Relaxed structures: F-43m ScAuSn(110) on P42/nmc ZrO2(100)

2 cells of ScAuSn(110) on 3 of ZrO2(100), with [001] along [011]; the film is strained by −1.2% and −3.4% in the plane and +1.9% along its normal. The learned potential PET-MAD placed the film on the substrate, for up to three pairs of terminations. DFT then relaxed up to 6 Å on each side of the interface, with the rest of the substrate held and the rest of the film rigid, and the same atoms of each slab alone.

The interface (20 Au, 66 O, 20 Sc, 20 Sn and 33 Zr atoms), relaxed in r2SCAN+rVV10:
159
Lattice="3.5958 5.2012 0 -7.1917 5.2012 0 0 0 56" pbc="T T F"
O -5.395 6.178 7.047
O -1.799 6.178 7.047
O 1.797 6.178 7.047
O -1.799 3.429 7.102
O 1.797 3.429 7.102
O -1.799 8.63 7.102
Zr 0 2.107 7.386
Zr -3.596 7.309 7.386
Zr 0 7.309 7.386
Zr -5.393 4.759 8.652
Zr -1.797 4.759 8.652
Zr 1.799 4.759 8.652
O 0.001 0.749 8.906
O -3.597 3.389 8.939
O -0.001 3.389 8.939
O -3.594 5.95 8.906
O 0.001 5.95 8.906
O -3.597 8.59 8.939
O -5.396 4.185 10.716
O -1.8 4.185 10.716
O 1.796 4.185 10.716
O -1.797 1.598 10.87
Zr 0.003 2.546 10.873
O -5.393 6.799 10.87
O -1.797 6.799 10.87
Zr -3.593 7.747 10.873
Zr 0.003 7.747 10.873
O 0 1.041 12.558
O -3.596 3.642 12.558
O 0 3.642 12.558
Zr -5.394 5.201 12.558
Zr -1.798 5.201 12.558
Zr 1.798 5.201 12.558
O -3.596 6.242 12.558
O 0 6.242 12.558
O -3.596 8.843 12.558
O -1.798 1.56 14.356
Zr -3.596 2.601 14.356
Zr 0 2.601 14.356
O -5.394 4.16 14.356
O -1.798 4.16 14.356
O 1.798 4.16 14.356
O -5.394 6.761 14.356
O -1.798 6.761 14.356
Zr -3.596 7.802 14.356
O 0 1.041 16.154
O -3.596 3.642 16.154
O 0 3.642 16.154
Zr -5.394 5.201 16.154
Zr -1.798 5.201 16.154
Zr 1.798 5.201 16.154
O -3.596 6.242 16.154
O 0 6.242 16.154
O -3.596 8.843 16.154
O -1.798 1.56 17.951
Zr -3.596 2.601 17.951
Zr 0 2.601 17.951
O -5.394 4.16 17.951
O -1.798 4.16 17.951
O 1.798 4.16 17.951
O -5.394 6.761 17.951
O -1.798 6.761 17.951
Zr -3.596 7.802 17.951
O 0 1.041 19.749
O -3.596 3.642 19.749
O 0 3.642 19.749
Zr -5.394 5.201 19.749
Zr -1.798 5.201 19.749
Zr 1.798 5.201 19.749
O -3.596 6.242 19.749
O 0 6.242 19.749
O -3.596 8.843 19.749
O -5.392 6.83 21.427
O -1.808 1.569 21.468
Zr -0.009 2.533 21.472
Zr -3.582 2.6 21.493
O -1.91 4.184 21.534
Zr -3.581 7.795 21.535
O -5.445 4.203 21.56
O 1.954 4.186 21.597
O -1.783 6.755 21.629
O -0.048 3.711 23.183
O -0.004 1.031 23.341
O -3.71 3.579 23.313
Zr 1.851 5.017 23.448
Zr -1.81 5.123 23.444
O -3.746 6.176 23.39
O 0.144 6.199 23.442
O -3.414 8.763 23.483
Zr -5.389 4.931 23.564
Zr -0.066 2.54 24.878
O 1.745 3.621 24.898
O -1.83 6.625 24.936
O -1.828 3.737 24.97
Zr 0.048 7.582 25.002
Zr -3.768 7.494 25.12
O -4.993 3.887 25.431
O -5.56 6.33 25.365
O -1.694 1.233 25.466
Sc -5.471 5.016 26.947
Sc 2.078 6.212 27.483
Sn 0.215 3.551 27.739
Au -4.175 8.899 27.743
Au -0.559 6.162 27.765
Sn -3.174 6.418 27.988
Sn 0.062 7.674 29.95
Au -0.811 2.355 30.038
Sc -1.612 4.966 30.049
Sc -5.257 7.657 30.029
Au -4.361 5.052 30.05
Sn -3.449 10.202 30.052
Sn 0.087 3.704 32.346
Sn -3.509 6.304 32.346
Au -0.781 6.32 32.346
Sc 1.942 6.333 32.346
Au -4.377 8.921 32.346
Sc -1.654 8.933 32.346
Au -0.781 2.42 34.67
Au -4.377 5.02 34.67
Sc -1.654 5.032 34.67
Sc -5.249 7.633 34.67
Sn 0.087 7.605 34.67
Sn -3.509 10.205 34.67
Sn 0.087 3.704 36.995
Sn -3.509 6.304 36.995
Au -0.781 6.32 36.995
Sc 1.942 6.333 36.995
Au -4.377 8.921 36.995
Sc -1.654 8.933 36.995
Au -0.781 2.42 39.319
Au -4.377 5.02 39.319
Sc -1.654 5.032 39.319
Sc -5.249 7.633 39.319
Sn 0.087 7.605 39.319
Sn -3.509 10.205 39.319
Sn 0.087 3.704 41.643
Sn -3.509 6.304 41.643
Au -0.781 6.32 41.644
Sc 1.942 6.333 41.643
Au -4.377 8.921 41.644
Sc -1.654 8.933 41.643
Au -0.781 2.42 43.968
Au -4.377 5.02 43.968
Sc -1.654 5.032 43.968
Sc -5.249 7.633 43.968
Sn 0.087 7.605 43.968
Sn -3.509 10.205 43.968
Sn 0.094 3.724 46.29
Sn -3.502 6.324 46.29
Sc 1.948 6.33 46.307
Au -0.759 6.351 46.289
Sc -1.647 8.931 46.307
Au -4.355 8.952 46.289
Sc -1.714 4.997 48.519
Sc -5.31 7.598 48.519
Au -0.889 2.333 48.575
Au -4.485 4.933 48.575
Sn -0.04 7.504 48.877
Sn -3.636 10.104 48.877

The strained slab of F-43m ScAuSn(110) alone (20 Au, 20 Sc and 20 Sn atoms), relaxed in r2SCAN+rVV10:
60
Lattice="3.5958 5.2012 0 -7.1917 5.2012 0 0 0 34.56" pbc="T T F"
Sn 0.042 3.864 6.558
Sn -3.554 6.465 6.558
Sc -1.638 1.362 6.93
Sc -5.234 3.963 6.929
Au -0.805 6.513 6.937
Au -4.4 9.114 6.937
Sn -3.389 2.707 9.145
Sn -6.985 5.308 9.145
Au -0.664 2.702 9.154
Au -4.26 5.302 9.154
Sc -1.53 5.306 9.153
Sc -5.126 7.907 9.153
Sc -1.53 1.421 11.469
Sc -5.126 4.022 11.469
Sn 0.211 3.994 11.469
Sn -3.385 6.594 11.469
Au -0.658 6.61 11.469
Au -4.253 9.211 11.469
Sn -3.385 2.693 13.793
Au -0.658 2.709 13.794
Sn -6.981 5.294 13.793
Au -4.253 5.31 13.794
Sc -1.53 5.322 13.794
Sc -5.126 7.923 13.794
Sc -1.53 1.421 16.118
Sc -5.126 4.022 16.118
Sn 0.211 3.994 16.118
Sn -3.385 6.594 16.118
Au -0.658 6.61 16.118
Au -4.253 9.211 16.118
Sn -3.385 2.693 18.442
Au -0.658 2.709 18.442
Sn -6.981 5.294 18.442
Au -4.253 5.31 18.442
Sc -1.53 5.322 18.442
Sc -5.126 7.923 18.442
Sc -1.53 1.421 20.767
Sc -5.126 4.022 20.767
Sn 0.211 3.994 20.766
Sn -3.385 6.594 20.766
Au -0.658 6.61 20.767
Au -4.253 9.211 20.767
Sn -3.385 2.693 23.091
Au -0.658 2.709 23.091
Sn -6.981 5.294 23.091
Au -4.253 5.31 23.091
Sc -1.53 5.322 23.091
Sc -5.126 7.923 23.091
Sc -1.524 1.419 25.43
Sc -5.119 4.019 25.43
Sn 0.218 4.014 25.414
Sn -3.378 6.614 25.414
Au -0.635 6.641 25.412
Au -4.231 9.241 25.412
Sc -1.59 5.287 27.642
Sc -5.186 7.888 27.642
Au -0.765 2.623 27.699
Au -4.361 5.223 27.699
Sn -3.512 2.592 28
Sn -7.108 5.193 28
